Computed properties of RbAg3Mg4Sb4 (I4mm)

RbAg3Mg4Sb4 was built from RbMgSb (P4/nmm; itself a constructed crystal) by replacing 75% of the Rb by Ag in an ordered pattern.

How was it computed?
We optimised the atoms and lattice with plane-wave r2SCAN in our DFT code, keeping the symmetry. For comparison we relaxed it with PBEsol (our DFT code) and the machine-learned potential PET-OMAD-S.

Computing times, on virtual CPUs of a shared AMD EPYC server
Method | k-points | One run
r2SCAN (our DFT code) | 5×5×5 | 94 s on 1 CPU
r2SCAN (GPAW) | 5×5×5 | not given
PBEsol (our DFT code) | 5×5×5 | 63 s on 1 CPU
revTPSS (VASP) | 5×5×5 | not given
MS-B86bl (VASP) | 5×5×5 | not given
HSE06 (our DFT code) | 5×5×5 | 3 min on 8 CPUs
HISS (our DFT code) | 5×5×5 | 86 s on 8 CPUs
PET-OMAD-S | n/a | under 1 s on 1 CPU
One run is the wall time to compute the 12-atom cell from scratch, at fixed geometry with those k-points, plus any analysis of its bands, orbitals and charges, which differs between methods.

An atom moved by 1.6 Å as the cell relaxed, so its bonds may not be those that it was built with. The cell's proportions changed by 27% as it relaxed. A machine-learned potential finds that this structure, once disturbed, distorts and gains at least 9 meV per atom. The density of states is a broadened average over interpolated bands, and can be 20% or more from the value at the Fermi level itself.

Where are the atoms?
The crystal is tetragonal (I4mm). Its primitive cell in extended XYZ format, in Å:
12
Lattice="-4.4096 4.4096 0 -4.4096 -4.4096 0 4.4096 0 9.5264" pbc="T T T"
Mg 0 -0.041 0.137
Mg -4.41 0.041 0.137
Mg -2.164 -2.205 0.137
Mg -2.246 2.205 0.137
Ag -6.614 0 2.077
Ag -2.205 0 2.077
Ag 0 -2.205 7.764
Rb 0 2.205 5.762
Sb 2.205 0 7.789
Sb -2.205 0 7.789
Sb -4.41 -2.205 2.102
Sb -4.41 2.205 2.194

What is known of its stability?
At 0 K, PBEsol finds almost no stiffness against one strain.

What does the calculation predict?
Method | Formation energy (eV/atom) | Volume per atom (Å³) | Bulk modulus (GPa) | Density of states within 0.4 eV of E_F (states/eV per atom)
r2SCAN | −0.217 | 30.87 | n/a | 0.20
PBEsol | −0.149 | 29.89 | n/a | 0.22
PET-OMAD-S | −0.155 | 30.21 | 19 | n/a

It has no band gap in r2SCAN, and the states at the Fermi level are mainly Sb p and Ag s. It has none in HSE06 or HISS either.